Relaxed structures from a DFT study of Br on O's site in Al2O3 (R-3c)

They can include metastable forms and reference structures, such as a clean host or a free molecule. Learned potentials proposed many of the starting structures, and made any amorphous part.

A periodic cell (Al76BrO113, charge +1), relaxed in HSE06:
190
Lattice="4.7596 10.9917 -4.3321 7.1393 -9.6178 -4.3321 -11.8989 -1.374 -4.3321" pbc="T T T"
Al -0.026 0.005 -11.056
Al -0.002 -2.742 -10.58
Al 2.37 1.381 -10.588
Al -2.388 1.39 -10.49
O 1.649 -2.858 -9.752
O 4.018 -1.262 -9.756
O 1.447 0.004 -9.753
O 4.017 1.261 -9.752
O -3.1 -5.376 -9.742
O -0.919 -4.117 -9.741
O -3.109 -2.854 -9.746
O -0.736 -1.255 -9.746
O -3.325 0.01 -9.712
O 6.191 -0.005 -9.745
O -0.729 1.268 -9.728
O -3.125 2.871 -9.702
O 1.649 2.87 -9.742
O -0.921 4.132 -9.735
O -3.115 5.386 -9.737
Al -4.748 -5.453 -8.904
Al 0.011 -5.487 -8.898
Al -2.386 -1.372 -8.897
Al 2.373 -1.373 -8.915
Al 7.121 -1.364 -8.903
Al -4.777 2.746 -8.878
Al 4.737 2.735 -8.897
Al 0.003 2.761 -8.891
Al -2.375 6.867 -8.895
Al -2.37 -4.115 -8.418
Al 2.391 -4.128 -8.416
Al -4.763 0.005 -8.391
Al 0.002 0.002 -8.417
Al 4.749 -0.005 -8.425
Al 9.493 -0.034 -8.404
Al -2.389 4.125 -8.401
Al 2.377 4.129 -8.41
Al -4.765 8.238 -8.426
Al -4.741 -8.104 -8.258
O -3.849 -9.584 -7.558
O -1.658 -8.346 -7.582
O 0.735 -6.759 -7.569
O -6.203 -5.496 -7.57
O -1.447 -5.489 -7.575
O 3.318 -5.506 -7.562
O -4.025 -4.216 -7.579
O 0.736 -4.237 -7.585
O 5.503 -4.237 -7.575
O -6.401 -2.639 -7.579
O -1.649 -2.632 -7.585
O 3.116 -2.641 -7.586
O 7.87 -2.623 -7.581
O -3.834 -1.37 -7.569
O 0.927 -1.377 -7.595
O 5.675 -1.377 -7.582
O 10.439 -1.377 -7.576
O -6.408 -0.114 -7.564
O -1.65 -0.107 -7.577
O 3.106 -0.118 -7.592
O 7.844 -0.106 -7.563
O -4.035 1.49 -7.56
O 0.727 1.491 -7.58
O 5.463 1.482 -7.57
O 3.289 2.746 -7.579
O -6.217 2.752 -7.563
O -1.457 2.754 -7.573
O -4.036 4.015 -7.561
O 0.726 4.016 -7.577
O 5.439 4.018 -7.565
O -6.412 5.613 -7.576
O -1.655 5.613 -7.575
O 3.102 5.61 -7.572
O -3.843 6.872 -7.581
O 0.918 6.879 -7.579
O -6.432 8.15 -7.596
O -1.659 8.135 -7.58
O -4.05 9.736 -7.597
O -6.458 -8.345 -7.513
O -3.993 -6.692 -7.536
O 10.15 1.474 -7.519
O 7.916 2.797 -7.477
Al 0.008 -2.749 -6.763
Al 2.378 1.366 -6.751
Al -2.345 -6.855 -6.709
Al 2.38 -6.875 -6.727
Al -7.157 -6.846 -6.707
Al 4.763 -2.753 -6.743
Al -4.753 -2.741 -6.734
Al 9.519 -2.743 -6.731
Al -7.134 1.374 -6.731
Al -2.38 1.379 -6.737
Al 7.083 1.355 -6.684
Al -4.761 5.5 -6.729
Al -0.001 5.504 -6.744
Al 4.739 5.504 -6.721
Al -2.401 9.614 -6.743
Al 2.338 -9.631 -6.263
Al 0.002 -5.492 -6.259
Al -7.118 -1.362 -6.252
Al -2.376 -1.376 -6.257
Al 2.393 -1.389 -6.274
Al 7.141 -1.373 -6.258
Al 0.006 2.761 -6.262
Al -2.386 6.873 -6.255
Al 2.377 6.867 -6.257
Al -4.754 -5.475 -6.234
Al 4.775 -5.502 -6.237
Al -9.475 2.773 -6.246
Al -4.754 2.752 -6.238
Al 4.742 2.751 -6.244
Al 7.127 6.853 -6.249
O -10.213 -1.525 -5.457
O 1.667 0.103 -5.451
O 3.838 9.531 -5.456
O 3.949 -9.769 -5.367
Br 6.321 -8.288 -5.41
O 1.635 -8.131 -5.398
O -0.921 -6.867 -5.408
O 3.786 -6.862 -5.368
O -3.103 -5.598 -5.398
O 1.635 -5.595 -5.403
O 6.432 -5.589 -5.385
O -5.486 -4.003 -5.406
O -0.733 -4.015 -5.422
O 4.046 -4.018 -5.412
O -8.036 -2.756 -5.421
O 1.469 -2.773 -5.445
O -3.3 -2.743 -5.411
O 6.221 -2.739 -5.415
O -5.481 -1.481 -5.408
O -0.71 -1.499 -5.442
O 4.035 -1.495 -5.416
O -7.867 0.115 -5.413
O -3.1 0.112 -5.408
O 6.405 0.104 -5.402
O -10.429 1.399 -5.438
O -5.676 1.375 -5.4
O -0.919 1.38 -5.426
O 3.837 1.367 -5.412
O -7.85 2.642 -5.404
O -3.101 2.634 -5.401
O 1.654 2.642 -5.416
O 6.377 2.63 -5.376
O -5.481 4.237 -5.402
O -0.723 4.242 -5.414
O 4.026 4.235 -5.405
O -3.3 5.497 -5.406
O 1.457 5.507 -5.423
O 6.208 5.49 -5.401
O 4.026 6.745 -5.407
O -0.734 6.766 -5.415
O 1.639 8.35 -5.412
O 6.415 8.349 -5.42
Al 0.017 0.004 -4.664
Al -2.385 -4.118 -4.568
Al 2.397 -4.111 -4.576
Al -9.523 0.009 -4.59
Al -4.753 0.003 -4.57
Al 4.763 -0.012 -4.569
Al -2.373 4.125 -4.569
Al 2.388 4.136 -4.584
Al 4.762 8.21 -4.556
Al 4.379 -8.288 -4.384
Al 2.276 -6.799 -4.068
Al 0.004 -2.801 -4.138
Al 4.783 -2.754 -4.097
Al -4.767 -2.746 -4.09
Al -7.139 1.378 -4.084
Al -2.364 1.358 -4.098
Al 2.412 1.37 -4.112
Al -0.003 5.535 -4.115
Al 4.762 5.491 -4.077
O -1.645 -2.873 -3.261
O 3.143 -2.889 -3.256
O 0.844 -1.362 -3.345
O -1.421 -0.087 -3.303
O 3.327 -0.008 -3.259
O 0.763 1.227 -3.308
O -1.615 2.868 -3.264
O 0.963 4.186 -3.286
O 3.093 -5.378 -3.229
O 0.923 -4.134 -3.248
O -4.04 -1.264 -3.244
O -6.222 0 -3.244
O -4.009 1.254 -3.225
O 3.112 2.866 -3.248
O 3.122 5.394 -3.236
Al 0.116 2.834 -2.562
Al -2.403 -1.407 -2.418
Al 2.497 -1.419 -2.42
Al 0.151 -0.351 -2.106

A periodic cell (Al76BrO113, net moment 1 μB), relaxed in HSE06:
190
Lattice="4.7596 10.9917 -4.3321 7.1393 -9.6178 -4.3321 -11.8989 -1.374 -4.3321" pbc="T T T"
Al -0.002 -0.006 -11.085
Al 0.008 -2.76 -10.597
Al -2.374 1.384 -10.638
Al 2.361 1.377 -10.579
O -3.112 -5.381 -9.754
O -0.92 -4.135 -9.763
O -3.098 -2.862 -9.756
O 1.651 -2.868 -9.753
O -0.717 -1.268 -9.781
O -3.299 0.007 -9.774
O 1.456 -0.011 -9.754
O -0.725 1.267 -9.777
O -3.101 2.869 -9.78
O 1.648 2.875 -9.759
O -0.917 4.14 -9.784
O -3.101 5.4 -9.764
O 4.014 -1.279 -9.74
O 6.169 -0.018 -9.705
O 8.713 1.146 -9.678
O 3.995 1.254 -9.712
Al -2.362 -1.35 -8.978
Al -4.764 -5.495 -8.908
Al 0.012 -5.477 -8.909
Al 2.372 -1.386 -8.905
Al 7.132 -1.393 -8.888
Al 4.727 2.749 -8.873
Al -4.742 2.753 -8.916
Al 0.005 2.762 -8.941
Al -2.389 6.878 -8.904
Al -2.383 -4.146 -8.456
Al -2.385 4.158 -8.465
Al -4.751 -8.241 -8.415
Al 2.408 -4.134 -8.441
Al -4.734 0.004 -8.42
Al 0.018 0.013 -8.438
Al 4.752 -0.003 -8.395
Al 9.519 -0.015 -8.386
Al 2.382 4.124 -8.422
Al -4.766 8.234 -8.427
O -1.401 2.822 -7.672
O -3.832 -9.616 -7.573
O -6.415 -8.35 -7.614
O -1.69 -8.346 -7.569
O -4.034 -6.749 -7.586
O 0.684 -6.739 -7.561
O -6.219 -5.486 -7.595
O -1.471 -5.492 -7.578
O 3.3 -5.517 -7.585
O -4.03 -4.233 -7.591
O 0.751 -4.246 -7.593
O 5.483 -4.228 -7.581
O -1.57 -2.699 -7.646
O -6.41 -2.634 -7.579
O 3.112 -2.64 -7.583
O 7.861 -2.649 -7.577
O -3.807 -1.415 -7.6
O 0.94 -1.372 -7.593
O 5.679 -1.378 -7.57
O 10.441 -1.388 -7.574
O -6.389 -0.114 -7.563
O -1.634 -0.131 -7.638
O 3.115 -0.119 -7.571
O 7.861 -0.133 -7.559
O -4 1.494 -7.608
O 0.781 1.508 -7.646
O 5.482 1.483 -7.56
O 10.25 1.488 -7.6
O -6.21 2.738 -7.572
O 8.06 2.746 -7.595
O 3.307 2.755 -7.573
O -4.047 4.038 -7.648
O 0.752 4.032 -7.584
O 5.477 4.018 -7.554
O -6.411 5.603 -7.586
O -1.651 5.618 -7.59
O 3.111 5.607 -7.578
O -3.842 6.868 -7.586
O 0.919 6.862 -7.581
O -6.411 8.123 -7.59
O -1.673 8.13 -7.567
O -4.056 9.721 -7.574
Al -7.136 -6.864 -6.763
Al 9.517 -2.754 -6.751
Al -2.261 1.544 -6.804
Al -4.755 5.488 -6.751
Al -2.402 -6.86 -6.729
Al 2.297 -6.801 -6.676
Al -4.77 -2.757 -6.74
Al 0.089 -2.771 -6.749
Al 4.76 -2.744 -6.744
Al -7.138 1.371 -6.731
Al 2.392 1.371 -6.747
Al 7.141 1.376 -6.736
Al -0.007 5.496 -6.736
Al 4.763 5.506 -6.731
Al -2.448 9.581 -6.694
Al -2.259 -1.61 -6.419
Al -4.761 -5.485 -6.267
Al -0.045 -5.487 -6.251
Al 4.763 -5.446 -6.256
Al -7.17 -1.381 -6.267
Al 2.399 -1.364 -6.254
Al -4.75 2.749 -6.271
Al -9.506 2.761 -6.261
Al 0.076 2.778 -6.28
Al -2.385 6.856 -6.254
Al 7.138 6.871 -6.255
Al 7.14 -1.377 -6.249
Al 4.767 2.754 -6.239
Al 2.381 6.835 -6.249
Al 2.308 -9.626 -6.14
O -0.791 1.392 -5.581
O -3.104 2.751 -5.579
O 6.537 -8.144 -5.381
O -0.94 -6.867 -5.404
O 3.765 -6.746 -5.364
O -3.113 -5.605 -5.416
O 1.593 -5.581 -5.4
O 6.419 -5.606 -5.414
O -5.494 -4.007 -5.414
O -0.735 -4 -5.419
O 4.026 -3.987 -5.416
O -8.07 -2.754 -5.418
O -3.301 -2.795 -5.444
O 1.48 -2.751 -5.425
O 6.219 -2.746 -5.413
O -10.23 -1.5 -5.415
O -5.553 -1.511 -5.378
O -0.685 -1.509 -5.448
O 4.043 -1.476 -5.412
O -7.882 0.113 -5.405
O 1.674 0.117 -5.422
O 6.423 0.113 -5.402
O -10.408 1.394 -5.412
O -5.74 1.386 -5.375
O 3.855 1.375 -5.407
O 1.696 2.646 -5.423
O 6.419 2.637 -5.412
O -7.882 2.656 -5.405
O -5.489 4.231 -5.427
O -0.708 4.239 -5.425
O 4.038 4.236 -5.402
O -3.301 5.496 -5.418
O 1.46 5.486 -5.41
O 6.213 5.496 -5.419
O 4.031 6.749 -5.415
O -0.733 6.755 -5.415
O 1.648 8.299 -5.397
O 6.409 8.349 -5.415
O 3.83 9.589 -5.389
O 1.607 -8.118 -5.347
Br -3.065 0.099 -5.224
Al 4.76 -8.236 -4.663
Al -2.381 -4.135 -4.563
Al 2.377 -4.119 -4.566
Al -9.534 -0.009 -4.566
Al 4.775 0.007 -4.572
Al -0.014 0.066 -4.629
Al -2.379 4.058 -4.621
Al 2.393 4.125 -4.568
Al 4.76 8.228 -4.569
Al -5.115 -0.038 -4.41
Al 2.361 -6.862 -4.051
Al -4.778 -2.774 -4.074
Al 0.002 -2.73 -4.093
Al 4.758 -2.74 -4.099
Al -7.234 1.44 -4.076
Al 2.39 1.374 -4.099
Al -0.01 5.484 -4.093
Al 4.772 5.485 -4.089
O -1.665 -2.867 -3.254
O 3.113 -2.857 -3.254
O 0.754 -1.268 -3.255
O 0.735 1.265 -3.266
O 3.092 -5.366 -3.236
O 0.915 -4.108 -3.248
O -4.128 -1.29 -3.167
O -1.392 -0.089 -3.162
O -6.37 0.017 -3.165
O 3.311 0.002 -3.247
O -1.601 2.912 -3.242
O 3.119 2.858 -3.244
O 0.94 4.126 -3.249
O 3.117 5.382 -3.249
O -4.22 1.271 -3.126
Al -2.426 1.365 -2.997
Al 2.388 -1.386 -2.416
Al 0.065 2.758 -2.386
Al -2.414 -1.457 -2.341
Al 0.039 -0.05 -1.914
